Relaxed structures from a DFT study of these cases:
- a 2-atom Ti cluster on TiN(111), with a full layer of O in the places of the next N
- a single Ti adatom on TiN(111), with a full layer of O in the places of the next N
- a 3-atom Ti cluster on TiN(111), with a full layer of O in the places of the next N
- a 4-atom Ti cluster on TiN(111), with a full layer of O in the places of the next N
- a 5-atom Ti cluster on TiN(111), with a full layer of O in the places of the next N
- a 6-atom Ti cluster on TiN(111), with a full layer of O in the places of the next N

They can include metastable forms and reference structures, such as a clean host or a free molecule. Learned potentials proposed many of the starting structures, and made any amorphous part.

A slab (N36O24Ti50, net moment 1.3 μB), relaxed in PBEsol with the first 48 atoms held:
110
Lattice="10.3475 0 0 -5.1737 8.9612 0 0 0 27.7" pbc="T T F"
O 1.725 0 2
O 6.898 0 2
O -0.862 1.494 2
O 4.311 1.494 2
O 1.725 2.987 2
O 6.898 2.987 2
O -0.862 4.481 2
O 4.311 4.481 2
O -3.449 5.974 2
O 1.725 5.974 2
O -0.862 7.468 2
O 4.311 7.468 2
Ti 3.449 0 2.95
Ti 8.623 0 2.95
Ti 0.862 1.494 2.95
Ti 6.036 1.494 2.95
Ti -1.725 2.987 2.95
Ti 3.449 2.987 2.95
Ti 0.862 4.481 2.95
Ti 6.036 4.481 2.95
Ti -1.725 5.974 2.95
Ti 3.449 5.974 2.95
Ti -4.312 7.468 2.95
Ti 0.862 7.468 2.95
N 0 0 4.17
N 5.174 0 4.17
N 2.587 1.494 4.17
N 7.761 1.494 4.17
N 0 2.987 4.17
N 5.174 2.987 4.17
N -2.587 4.481 4.17
N 2.587 4.481 4.17
N 0 5.974 4.17
N 5.174 5.974 4.17
N -2.587 7.468 4.17
N 2.587 7.468 4.17
Ti 1.725 0 5.389
Ti 6.898 0 5.389
Ti -0.862 1.494 5.389
Ti 4.311 1.494 5.389
Ti 1.725 2.987 5.389
Ti 6.898 2.987 5.389
Ti -0.862 4.481 5.389
Ti 4.311 4.481 5.389
Ti -3.449 5.974 5.389
Ti 1.725 5.974 5.389
Ti -0.862 7.468 5.389
Ti 4.311 7.468 5.389
N 0.863 1.498 6.6
N 6.039 1.488 6.604
N -1.721 2.99 6.601
N 3.448 2.988 6.605
N 0.868 4.48 6.6
N 6.036 4.482 6.605
N -1.728 5.976 6.6
N 3.449 5.975 6.596
N 0.863 7.466 6.594
N 6.034 7.463 6.6
N -1.729 8.959 6.601
N 3.45 8.96 6.594
Ti 0.006 0.004 7.791
Ti 2.591 1.494 7.813
Ti 7.772 1.496 7.789
Ti 0.007 2.994 7.821
Ti 5.182 2.973 7.795
Ti 2.598 4.489 7.801
Ti 7.758 4.478 7.813
Ti -0.007 5.972 7.791
Ti 5.161 5.969 7.801
Ti -2.596 7.465 7.821
Ti 2.589 7.465 7.792
Ti -0.008 8.952 7.79
N 1.742 0.016 9.016
N 6.889 0.017 9.009
N 4.311 1.502 9.041
N 9.478 1.491 9.029
N 1.725 2.961 9.021
N 6.891 2.992 9.041
N -0.884 4.474 9.016
N 4.318 4.471 9.021
N -3.426 5.961 9.021
N 1.717 5.97 8.985
N -0.856 7.473 9.029
N 4.319 7.472 8.985
Ti 0.822 4.425 10.148
Ti -4.243 7.475 10.148
Ti 8.604 0.009 10.183
Ti 3.441 5.99 10.176
Ti 0.864 7.489 10.183
Ti 3.452 0.012 10.28
Ti 0.839 1.461 10.259
Ti 6.02 1.521 10.274
Ti 3.425 3.005 10.263
Ti 8.612 2.991 10.28
Ti 6.033 4.511 10.263
Ti -1.685 5.979 10.259
O 2.586 1.485 11.204
O 7.76 1.485 11.197
O -0.003 2.984 11.208
O 5.171 2.992 11.199
O -2.579 4.477 11.204
O -2.582 7.469 11.208
O 0.008 8.958 11.197
O 2.578 4.458 11.384
O 0.026 5.963 11.398
O 5.199 5.97 11.384
O 5.171 8.933 11.398
O 2.537 7.555 11.487
Ti 1.746 5.916 12.219
Ti 4.352 7.42 12.219

A slab (N36O24Ti50, net moment 3.1 μB), relaxed in RPBE with the first 48 atoms held:
110
Lattice="10.3475 0 0 -5.1737 8.9612 0 0 0 27.7" pbc="T T F"
O 1.725 0 2
O 6.898 0 2
O -0.862 1.494 2
O 4.311 1.494 2
O 1.725 2.987 2
O 6.898 2.987 2
O -0.862 4.481 2
O 4.311 4.481 2
O -3.449 5.974 2
O 1.725 5.974 2
O -0.862 7.468 2
O 4.311 7.468 2
Ti 3.449 0 2.95
Ti 8.623 0 2.95
Ti 0.862 1.494 2.95
Ti 6.036 1.494 2.95
Ti -1.725 2.987 2.95
Ti 3.449 2.987 2.95
Ti 0.862 4.481 2.95
Ti 6.036 4.481 2.95
Ti -1.725 5.974 2.95
Ti 3.449 5.974 2.95
Ti -4.312 7.468 2.95
Ti 0.862 7.468 2.95
N 0 0 4.17
N 5.174 0 4.17
N 2.587 1.494 4.17
N 7.761 1.494 4.17
N 0 2.987 4.17
N 5.174 2.987 4.17
N -2.587 4.481 4.17
N 2.587 4.481 4.17
N 0 5.974 4.17
N 5.174 5.974 4.17
N -2.587 7.468 4.17
N 2.587 7.468 4.17
Ti 1.725 0 5.389
Ti 6.898 0 5.389
Ti -0.862 1.494 5.389
Ti 4.311 1.494 5.389
Ti 1.725 2.987 5.389
Ti 6.898 2.987 5.389
Ti -0.862 4.481 5.389
Ti 4.311 4.481 5.389
Ti -3.449 5.974 5.389
Ti 1.725 5.974 5.389
Ti -0.862 7.468 5.389
Ti 4.311 7.468 5.389
N 8.625 0.002 6.648
N 0.859 1.493 6.648
N 6.033 1.494 6.648
N -1.726 2.989 6.643
N 3.451 2.985 6.648
N 0.863 4.483 6.648
N 6.037 4.483 6.637
N -1.727 5.974 6.637
N 3.451 5.974 6.643
N -4.31 7.465 6.637
N 0.863 7.465 6.648
N -1.725 8.96 6.643
Ti 5.173 0.001 7.882
Ti 2.588 1.493 7.882
Ti 7.762 1.493 7.882
Ti -0.001 2.986 7.883
Ti 5.186 3.009 7.888
Ti -2.588 4.483 7.871
Ti 2.586 4.481 7.882
Ti -0.026 5.974 7.887
Ti 5.176 5.974 7.87
Ti -2.588 7.465 7.869
Ti 2.586 7.467 7.883
Ti -5.161 8.939 7.887
N 1.728 0.02 9.12
N 6.898 0 9.148
N -0.867 1.503 9.145
N 4.306 1.485 9.145
N 1.724 2.987 9.148
N 6.901 2.967 9.12
N -0.847 4.468 9.12
N 4.293 4.473 9.12
N -3.449 5.974 9.11
N 1.735 5.974 9.145
N -0.847 7.481 9.12
N 4.293 7.475 9.12
Ti 6.01 4.436 10.272
Ti -1.672 5.974 10.271
Ti -4.337 7.513 10.271
Ti 8.617 0.024 10.41
Ti 0.846 1.512 10.411
Ti 6.02 1.477 10.409
Ti -1.75 3.031 10.392
Ti 3.443 2.965 10.409
Ti 0.885 4.487 10.41
Ti 3.5 5.974 10.392
Ti 0.886 7.463 10.411
Ti -1.749 8.919 10.393
O 2.58 1.486 11.369
O 7.754 1.501 11.37
O -0.003 2.997 11.37
O 5.176 2.991 11.367
O 2.596 4.479 11.37
O -0.004 5.975 11.367
O 2.596 7.47 11.369
O -5.171 8.957 11.367
O -0.004 8.952 11.369
O -2.606 4.514 11.563
O 5.211 5.974 11.563
O -2.606 7.435 11.563
Ti -3.45 5.975 12.475
Ti 6.889 5.965 15.224

A slab (N36O24Ti50, net moment 3.3 μB), relaxed in PBEsol with the first 48 atoms held:
110
Lattice="10.3475 0 0 -5.1737 8.9612 0 0 0 27.7" pbc="T T F"
O 1.725 0 2
O 6.898 0 2
O -0.862 1.494 2
O 4.311 1.494 2
O 1.725 2.987 2
O 6.898 2.987 2
O -0.862 4.481 2
O 4.311 4.481 2
O -3.449 5.974 2
O 1.725 5.974 2
O -0.862 7.468 2
O 4.311 7.468 2
Ti 3.449 0 2.95
Ti 8.623 0 2.95
Ti 0.862 1.494 2.95
Ti 6.036 1.494 2.95
Ti -1.725 2.987 2.95
Ti 3.449 2.987 2.95
Ti 0.862 4.481 2.95
Ti 6.036 4.481 2.95
Ti -1.725 5.974 2.95
Ti 3.449 5.974 2.95
Ti -4.312 7.468 2.95
Ti 0.862 7.468 2.95
N 0 0 4.17
N 5.174 0 4.17
N 2.587 1.494 4.17
N 7.761 1.494 4.17
N 0 2.987 4.17
N 5.174 2.987 4.17
N -2.587 4.481 4.17
N 2.587 4.481 4.17
N 0 5.974 4.17
N 5.174 5.974 4.17
N -2.587 7.468 4.17
N 2.587 7.468 4.17
Ti 1.725 0 5.389
Ti 6.898 0 5.389
Ti -0.862 1.494 5.389
Ti 4.311 1.494 5.389
Ti 1.725 2.987 5.389
Ti 6.898 2.987 5.389
Ti -0.862 4.481 5.389
Ti 4.311 4.481 5.389
Ti -3.449 5.974 5.389
Ti 1.725 5.974 5.389
Ti -0.862 7.468 5.389
Ti 4.311 7.468 5.389
N 8.625 0.003 6.601
N 0.859 1.493 6.601
N 6.032 1.494 6.602
N -1.726 2.989 6.596
N 3.451 2.985 6.602
N 0.864 4.484 6.602
N 6.037 4.483 6.591
N -1.727 5.974 6.591
N 3.451 5.974 6.597
N -4.31 7.465 6.591
N 0.864 7.465 6.601
N -1.726 8.96 6.597
Ti 5.171 0 7.803
Ti 2.588 1.492 7.803
Ti 7.762 1.496 7.803
Ti -0.002 2.987 7.804
Ti 5.184 3.005 7.809
Ti -2.588 4.483 7.796
Ti 2.588 4.482 7.803
Ti -0.02 5.974 7.809
Ti 5.177 5.974 7.796
Ti -2.588 7.465 7.796
Ti 2.588 7.466 7.804
Ti -5.164 8.944 7.809
N 1.729 0.021 9.014
N 6.898 0 9.037
N -0.867 1.501 9.037
N 4.307 1.486 9.037
N 1.725 2.987 9.037
N 6.903 2.967 9.014
N -0.847 4.466 9.014
N 4.291 4.475 9.014
N -3.449 5.974 9.004
N 1.734 5.974 9.037
N -0.847 7.482 9.014
N 4.291 7.474 9.014
Ti 6.008 4.432 10.138
Ti -1.668 5.974 10.137
Ti -4.34 7.517 10.137
Ti 8.618 0.02 10.272
Ti 0.848 1.509 10.272
Ti 6.022 1.48 10.271
Ti -1.746 3.025 10.257
Ti 3.444 2.968 10.271
Ti 0.882 4.487 10.271
Ti 3.492 5.974 10.257
Ti 0.883 7.463 10.272
Ti -1.746 8.925 10.258
O 0.001 -0.001 11.199
O 2.581 1.488 11.199
O 7.754 1.499 11.199
O -0.001 2.995 11.198
O 5.174 2.988 11.2
O 2.595 4.478 11.199
O -0.001 5.974 11.2
O 2.594 7.471 11.199
O -0.002 8.953 11.199
O -2.603 4.509 11.371
O 5.207 5.975 11.371
O -2.604 7.439 11.371
Ti -3.449 5.974 12.262
Ti -3.451 5.99 14.856

A slab (N36O24Ti51, net moment 4.1 μB), relaxed in r2SCAN+rVV10 with the first 48 atoms held:
111
Lattice="10.3475 0 0 -5.1737 8.9612 0 0 0 27.7" pbc="T T F"
O 1.725 0 2
O 6.898 0 2
O -0.862 1.494 2
O 4.311 1.494 2
O 1.725 2.987 2
O 6.898 2.987 2
O -0.862 4.481 2
O 4.311 4.481 2
O -3.449 5.974 2
O 1.725 5.974 2
O -0.862 7.468 2
O 4.311 7.468 2
Ti 3.449 0 2.95
Ti 8.623 0 2.95
Ti 0.862 1.494 2.95
Ti 6.036 1.494 2.95
Ti -1.725 2.987 2.95
Ti 3.449 2.987 2.95
Ti 0.862 4.481 2.95
Ti 6.036 4.481 2.95
Ti -1.725 5.974 2.95
Ti 3.449 5.974 2.95
Ti -4.312 7.468 2.95
Ti 0.862 7.468 2.95
N 0 0 4.17
N 5.174 0 4.17
N 2.587 1.494 4.17
N 7.761 1.494 4.17
N 0 2.987 4.17
N 5.174 2.987 4.17
N -2.587 4.481 4.17
N 2.587 4.481 4.17
N 0 5.974 4.17
N 5.174 5.974 4.17
N -2.587 7.468 4.17
N 2.587 7.468 4.17
Ti 1.725 0 5.389
Ti 6.898 0 5.389
Ti -0.862 1.494 5.389
Ti 4.311 1.494 5.389
Ti 1.725 2.987 5.389
Ti 6.898 2.987 5.389
Ti -0.862 4.481 5.389
Ti 4.311 4.481 5.389
Ti -3.449 5.974 5.389
Ti 1.725 5.974 5.389
Ti -0.862 7.468 5.389
Ti 4.311 7.468 5.389
N 3.449 0.002 6.61
N 8.618 0.004 6.617
N 0.861 1.492 6.613
N 6.035 1.498 6.612
N -1.723 2.988 6.61
N 3.445 2.987 6.617
N 0.864 4.477 6.617
N 6.042 4.485 6.616
N -1.721 5.975 6.612
N 3.45 5.975 6.618
N -4.306 7.466 6.617
N 0.863 7.475 6.616
Ti 5.17 0.012 7.844
Ti 2.58 1.489 7.844
Ti 7.753 1.504 7.841
Ti 0 2.979 7.844
Ti 5.17 2.998 7.819
Ti -2.575 4.484 7.844
Ti 2.591 4.488 7.832
Ti 0.011 5.976 7.819
Ti 5.169 5.977 7.826
Ti -2.574 7.466 7.841
Ti 2.591 7.465 7.826
Ti 5.17 8.955 7.817
N 6.884 0.029 9.048
N 1.709 2.96 9.047
N -3.417 5.976 9.048
N 4.305 1.496 9.064
N 9.479 1.494 9.063
N 6.902 2.995 9.064
N -0.858 4.476 9.064
N 4.311 4.486 9.063
N 1.73 5.976 9.063
N -0.857 7.475 9.064
N 4.31 7.465 9.062
N -3.446 8.956 9.063
Ti 8.585 0.055 10.218
Ti 3.408 2.938 10.217
Ti 0.84 4.421 10.217
Ti 6.1 4.494 10.218
Ti -4.245 7.463 10.218
Ti 0.842 7.53 10.218
Ti 3.452 0.002 10.345
Ti 0.844 1.462 10.296
Ti 6.014 1.538 10.295
Ti -1.724 2.991 10.345
Ti -1.675 5.978 10.295
Ti 3.451 5.978 10.274
O 5.16 0.021 11.257
O 2.575 1.47 11.259
O 7.75 1.516 11.258
O -0.015 2.965 11.259
O -2.562 4.479 11.257
O -2.563 7.469 11.258
O 5.123 3.076 11.399
O 0.103 5.975 11.399
O 5.122 8.872 11.398
O 2.498 4.328 11.501
O 5.354 5.976 11.502
O 2.499 7.625 11.502
Ti 4.259 4.575 12.437
Ti 1.832 5.976 12.437
Ti 4.257 7.373 12.44

A slab (N36O24Ti51, net moment 4.6 μB), relaxed in r2SCAN+rVV10 with the first 48 atoms held:
111
Lattice="10.3475 0 0 -5.1737 8.9612 0 0 0 27.7" pbc="T T F"
O 1.725 0 2
O 6.898 0 2
O -0.862 1.494 2
O 4.311 1.494 2
O 1.725 2.987 2
O 6.898 2.987 2
O -0.862 4.481 2
O 4.311 4.481 2
O -3.449 5.974 2
O 1.725 5.974 2
O -0.862 7.468 2
O 4.311 7.468 2
Ti 3.449 0 2.95
Ti 8.623 0 2.95
Ti 0.862 1.494 2.95
Ti 6.036 1.494 2.95
Ti -1.725 2.987 2.95
Ti 3.449 2.987 2.95
Ti 0.862 4.481 2.95
Ti 6.036 4.481 2.95
Ti -1.725 5.974 2.95
Ti 3.449 5.974 2.95
Ti -4.312 7.468 2.95
Ti 0.862 7.468 2.95
N 0 0 4.17
N 5.174 0 4.17
N 2.587 1.494 4.17
N 7.761 1.494 4.17
N 0 2.987 4.17
N 5.174 2.987 4.17
N -2.587 4.481 4.17
N 2.587 4.481 4.17
N 0 5.974 4.17
N 5.174 5.974 4.17
N -2.587 7.468 4.17
N 2.587 7.468 4.17
Ti 1.725 0 5.389
Ti 6.898 0 5.389
Ti -0.862 1.494 5.389
Ti 4.311 1.494 5.389
Ti 1.725 2.987 5.389
Ti 6.898 2.987 5.389
Ti -0.862 4.481 5.389
Ti 4.311 4.481 5.389
Ti -3.449 5.974 5.389
Ti 1.725 5.974 5.389
Ti -0.862 7.468 5.389
Ti 4.311 7.468 5.389
N 8.623 0.006 6.614
N 0.857 1.497 6.614
N 6.036 1.494 6.607
N -1.726 2.99 6.61
N 3.448 2.985 6.61
N 0.862 4.481 6.607
N 6.03 4.478 6.614
N -1.719 5.978 6.614
N 3.449 5.968 6.615
N -4.311 7.468 6.619
N 0.865 7.468 6.61
N -1.719 8.958 6.614
Ti 2.583 1.486 7.814
Ti 7.757 1.506 7.842
Ti -0.009 2.996 7.842
Ti 5.165 2.978 7.842
Ti -2.591 4.488 7.814
Ti 2.584 4.468 7.842
Ti 0.012 5.978 7.842
Ti 5.176 5.978 7.827
Ti -2.592 7.468 7.827
Ti 2.595 7.468 7.814
Ti -5.172 8.957 7.827
Ti 0.012 8.958 7.842
N -0.877 1.52 9.047
N 4.296 4.454 9.047
N -0.832 7.468 9.047
N 6.902 0.006 9.063
N 4.315 1.488 9.063
N 1.718 2.987 9.063
N 6.892 2.987 9.063
N -0.859 4.487 9.063
N -3.452 5.979 9.061
N 1.728 5.969 9.063
N 4.317 7.468 9.061
N -3.452 8.956 9.061
Ti 8.595 0.058 10.213
Ti 0.826 1.547 10.213
Ti 6 4.427 10.213
Ti 3.421 5.916 10.213
Ti -1.66 5.979 10.213
Ti -1.66 8.956 10.213
Ti 6.036 1.494 10.344
Ti -1.742 3.018 10.292
Ti 3.431 2.956 10.292
Ti 0.862 4.481 10.344
Ti -4.311 7.468 10.277
Ti 0.898 7.468 10.292
O 5.199 0.002 11.259
O 7.746 1.514 11.259
O -0.011 3.01 11.259
O 5.163 2.965 11.259
O 2.573 4.46 11.259
O 0.025 5.972 11.259
O 2.534 1.401 11.396
O -2.64 4.574 11.397
O 2.694 7.468 11.397
O -0.088 0.152 11.491
O 5.086 5.822 11.492
O -2.411 7.468 11.491
Ti -3.505 6.072 12.44
Ti 4.424 7.468 12.44
Ti -3.505 8.864 12.44

A slab (N36O24Ti51, net moment 4.3 μB), relaxed in r2SCAN+rVV10 with the first 48 atoms held:
111
Lattice="10.3475 0 0 -5.1737 8.9612 0 0 0 27.7" pbc="T T F"
O 1.725 0 2
O 6.898 0 2
O -0.862 1.494 2
O 4.311 1.494 2
O 1.725 2.987 2
O 6.898 2.987 2
O -0.862 4.481 2
O 4.311 4.481 2
O -3.449 5.974 2
O 1.725 5.974 2
O -0.862 7.468 2
O 4.311 7.468 2
Ti 3.449 0 2.95
Ti 8.623 0 2.95
Ti 0.862 1.494 2.95
Ti 6.036 1.494 2.95
Ti -1.725 2.987 2.95
Ti 3.449 2.987 2.95
Ti 0.862 4.481 2.95
Ti 6.036 4.481 2.95
Ti -1.725 5.974 2.95
Ti 3.449 5.974 2.95
Ti -4.312 7.468 2.95
Ti 0.862 7.468 2.95
N 0 0 4.17
N 5.174 0 4.17
N 2.587 1.494 4.17
N 7.761 1.494 4.17
N 0 2.987 4.17
N 5.174 2.987 4.17
N -2.587 4.481 4.17
N 2.587 4.481 4.17
N 0 5.974 4.17
N 5.174 5.974 4.17
N -2.587 7.468 4.17
N 2.587 7.468 4.17
Ti 1.725 0 5.389
Ti 6.898 0 5.389
Ti -0.862 1.494 5.389
Ti 4.311 1.494 5.389
Ti 1.725 2.987 5.389
Ti 6.898 2.987 5.389
Ti -0.862 4.481 5.389
Ti 4.311 4.481 5.389
Ti -3.449 5.974 5.389
Ti 1.725 5.974 5.389
Ti -0.862 7.468 5.389
Ti 4.311 7.468 5.389
N 8.623 0.003 6.612
N 0.861 1.497 6.611
N 6.034 1.492 6.619
N 3.447 2.989 6.612
N 8.619 2.987 6.617
N 0.865 4.484 6.617
N 6.035 4.48 6.616
N -1.725 5.975 6.624
N 3.451 5.975 6.619
N -4.308 7.464 6.617
N 0.864 7.468 6.616
N -1.723 8.957 6.617
Ti 2.589 1.489 7.811
Ti 7.757 1.485 7.846
Ti -0.002 2.991 7.815
Ti 5.168 2.986 7.833
Ti 2.596 4.48 7.846
Ti 7.759 4.479 7.845
Ti 0.003 5.974 7.844
Ti 5.185 5.976 7.842
Ti -2.59 7.474 7.835
Ti 2.591 7.472 7.834
Ti -5.171 8.957 7.811
Ti -0.007 8.953 7.842
N 1.725 0 9.041
N 4.318 1.499 9.042
N 4.316 4.462 9.048
N 4.304 7.465 9.042
N 1.738 8.949 9.048
N -0.854 1.515 9.055
N 1.703 2.991 9.055
N 6.911 3.008 9.064
N -0.864 4.485 9.085
N 1.7 5.974 9.064
N 6.901 5.95 9.063
N -0.843 7.453 9.064
Ti 3.476 0 10.185
Ti 8.631 0.041 10.223
Ti 0.852 1.513 10.234
Ti 6.115 1.499 10.198
Ti 3.41 3 10.224
Ti 3.406 5.909 10.199
Ti 6.024 7.444 10.183
Ti -1.734 3.025 10.344
Ti 0.835 4.508 10.342
Ti 5.994 4.465 10.31
Ti -1.732 5.988 10.301
Ti 0.897 7.496 10.31
O 7.777 1.497 11.263
O 0 2.987 11.254
O 2.577 4.469 11.263
O 7.751 4.478 11.261
O 0.008 5.982 11.261
O 5.209 0.011 11.434
O 5.14 2.933 11.436
O 5.148 5.95 11.434
O -2.585 7.465 11.424
O 2.65 7.471 11.435
O 0.011 0.05 11.515
O 2.538 1.513 11.516
Ti 4.348 1.422 12.35
Ti 4.355 7.401 12.351
Ti -3.37 8.829 12.472

A slab (N36O24Ti51, net moment 3.2 μB), relaxed in r2SCAN+rVV10 with the first 48 atoms held:
111
Lattice="10.3475 0 0 -5.1737 8.9612 0 0 0 27.7" pbc="T T F"
O 1.725 0 2
O 6.898 0 2
O -0.862 1.494 2
O 4.311 1.494 2
O 1.725 2.987 2
O 6.898 2.987 2
O -0.862 4.481 2
O 4.311 4.481 2
O -3.449 5.974 2
O 1.725 5.974 2
O -0.862 7.468 2
O 4.311 7.468 2
Ti 3.449 0 2.95
Ti 8.623 0 2.95
Ti 0.862 1.494 2.95
Ti 6.036 1.494 2.95
Ti -1.725 2.987 2.95
Ti 3.449 2.987 2.95
Ti 0.862 4.481 2.95
Ti 6.036 4.481 2.95
Ti -1.725 5.974 2.95
Ti 3.449 5.974 2.95
Ti -4.312 7.468 2.95
Ti 0.862 7.468 2.95
N 0 0 4.17
N 5.174 0 4.17
N 2.587 1.494 4.17
N 7.761 1.494 4.17
N 0 2.987 4.17
N 5.174 2.987 4.17
N -2.587 4.481 4.17
N 2.587 4.481 4.17
N 0 5.974 4.17
N 5.174 5.974 4.17
N -2.587 7.468 4.17
N 2.587 7.468 4.17
Ti 1.725 0 5.389
Ti 6.898 0 5.389
Ti -0.862 1.494 5.389
Ti 4.311 1.494 5.389
Ti 1.725 2.987 5.389
Ti 6.898 2.987 5.389
Ti -0.862 4.481 5.389
Ti 4.311 4.481 5.389
Ti -3.449 5.974 5.389
Ti 1.725 5.974 5.389
Ti -0.862 7.468 5.389
Ti 4.311 7.468 5.389
N 3.448 0 6.606
N 8.622 0.005 6.62
N 0.857 1.492 6.615
N 6.038 1.497 6.616
N -1.722 2.987 6.613
N 3.451 2.987 6.614
N 0.865 4.478 6.615
N 6.031 4.482 6.616
N -1.726 5.974 6.607
N 3.448 5.969 6.62
N 0.864 7.468 6.616
N 6.034 7.468 6.608
Ti 5.16 0.005 7.821
Ti 2.583 1.496 7.814
Ti 7.759 1.499 7.845
Ti 2.584 4.474 7.846
Ti 7.756 4.478 7.815
Ti -0.011 5.97 7.818
Ti 5.179 5.992 7.829
Ti -2.591 7.466 7.81
Ti 2.585 7.467 7.83
Ti 5.178 8.944 7.831
Ti -0.001 2.982 7.856
Ti 5.172 2.991 7.857
N 1.723 0.01 9.036
N 6.897 5.963 9.037
N -0.839 7.466 9.036
N 4.279 7.467 9.042
N 6.902 0 9.078
N 4.317 1.492 9.065
N 9.464 1.504 9.06
N 1.732 3.008 9.06
N 6.905 2.966 9.059
N -0.858 4.485 9.065
N 4.291 4.471 9.058
N 1.728 5.974 9.078
Ti 0.833 1.567 10.2
Ti 6.008 4.408 10.197
Ti -1.686 5.98 10.199
Ti 6.005 7.468 10.166
Ti -1.685 8.958 10.196
Ti 8.659 0.014 10.302
Ti 6.053 1.484 10.339
Ti 3.425 2.94 10.314
Ti -1.747 3.029 10.313
Ti 0.879 4.492 10.339
Ti 3.483 5.96 10.3
Ti 0.907 7.468 10.33
O -0.005 5.987 11.246
O 2.599 7.468 11.249
O -0.006 8.948 11.245
O 7.756 1.504 11.259
O -0.004 3.001 11.259
O 5.17 2.974 11.26
O 2.582 4.47 11.257
O 0.021 0.023 11.404
O 2.551 1.42 11.424
O -2.618 4.555 11.428
O 5.186 5.953 11.417
O -2.567 7.467 11.419
Ti 6.789 6.015 12.409
Ti -3.538 8.895 12.422
Ti -4.026 7.603 14.624

A slab (N36O24Ti51), relaxed in RPBE with the first 48 atoms held:
111
Lattice="10.3475 0 0 -5.1737 8.9612 0 0 0 27.7" pbc="T T F"
O 1.725 0 2
O 6.898 0 2
O -0.862 1.494 2
O 4.311 1.494 2
O 1.725 2.987 2
O 6.898 2.987 2
O -0.862 4.481 2
O 4.311 4.481 2
O -3.449 5.974 2
O 1.725 5.974 2
O -0.862 7.468 2
O 4.311 7.468 2
Ti 3.449 0 2.95
Ti 8.623 0 2.95
Ti 0.862 1.494 2.95
Ti 6.036 1.494 2.95
Ti -1.725 2.987 2.95
Ti 3.449 2.987 2.95
Ti 0.862 4.481 2.95
Ti 6.036 4.481 2.95
Ti -1.725 5.974 2.95
Ti 3.449 5.974 2.95
Ti -4.312 7.468 2.95
Ti 0.862 7.468 2.95
N 0 0 4.17
N 5.174 0 4.17
N 2.587 1.494 4.17
N 7.761 1.494 4.17
N 0 2.987 4.17
N 5.174 2.987 4.17
N -2.587 4.481 4.17
N 2.587 4.481 4.17
N 0 5.974 4.17
N 5.174 5.974 4.17
N -2.587 7.468 4.17
N 2.587 7.468 4.17
Ti 1.725 0 5.389
Ti 6.898 0 5.389
Ti -0.862 1.494 5.389
Ti 4.311 1.494 5.389
Ti 1.725 2.987 5.389
Ti 6.898 2.987 5.389
Ti -0.862 4.481 5.389
Ti 4.311 4.481 5.389
Ti -3.449 5.974 5.389
Ti 1.725 5.974 5.389
Ti -0.862 7.468 5.389
Ti 4.311 7.468 5.389
N 8.621 0.006 6.647
N 0.861 1.49 6.645
N 6.032 1.495 6.65
N 3.449 2.987 6.643
N 0.865 4.478 6.65
N 6.033 4.481 6.646
N -1.719 5.976 6.647
N 3.451 5.972 6.646
N -4.311 7.469 6.642
N -1.727 8.959 6.645
N -1.721 2.986 6.651
N 0.86 7.47 6.651
Ti 5.159 0.003 7.887
Ti 2.589 1.497 7.873
Ti 7.752 1.496 7.891
Ti 0.01 2.976 7.887
Ti 5.167 3.002 7.895
Ti -2.584 4.485 7.872
Ti 2.602 4.482 7.895
Ti 0.006 5.968 7.891
Ti 5.179 5.983 7.877
Ti -2.594 7.465 7.878
Ti 2.589 7.472 7.872
Ti 5.175 8.954 7.878
N 6.901 0.002 9.147
N 4.314 1.493 9.143
N 9.462 1.52 9.127
N 1.722 2.989 9.143
N 6.905 2.98 9.132
N -0.862 4.484 9.147
N 4.302 4.465 9.145
N -3.438 5.971 9.105
N 1.715 5.977 9.132
N -0.828 7.461 9.127
N 4.303 7.475 9.105
N -3.454 8.953 9.105
Ti 8.628 0.027 10.344
Ti 0.829 1.518 10.311
Ti 6.039 4.429 10.272
Ti -1.704 5.992 10.345
Ti 3.403 5.952 10.273
Ti 6.015 7.432 10.308
Ti -1.688 8.944 10.311
Ti 6.035 1.495 10.437
Ti 3.428 2.95 10.418
Ti 8.599 3.02 10.405
Ti 0.864 4.481 10.437
Ti 0.902 7.463 10.405
O 5.174 0 11.382
O 7.748 1.502 11.382
O 0 2.987 11.382
O 5.176 3.001 11.376
O 2.598 4.489 11.376
O 0.013 5.967 11.382
O 2.572 1.469 11.593
O 7.711 4.533 11.564
O 2.656 7.452 11.564
O 10.227 0.063 11.716
O -2.473 7.395 11.716
Ti -3.485 8.899 12.408
Ti 6.742 5.94 12.619
Ti 4.359 7.317 12.619
O 5.195 6.013 13.621
